Relaxed crystal structures

MnSi2 (C2/m), relaxed in r2SCAN:
{"group": "C2/m", "cell": {"a": 8.353, "b": 2.8, "c": 7.053, "beta": 114.95}, "sites": [["Mn", "4i", 0.1478, 0, 0.198], ["Si", "4i", 0.1544, 0, 0.5547], ["Si", "4i", 0.3918, 0, 0.0984]]}

MnSi2 (C2/m), relaxed in r2SCAN:
{"group": "C2/m", "cell": {"a": 7.748, "b": 3.012, "c": 6.204, "beta": 102.2}, "sites": [["Mn", "4i", 0.1082, 0, 0.2154], ["Si", "4i", 0.1638, 0, 0.6041], ["Si", "4i", 0.3731, 0, 0.0851]]}
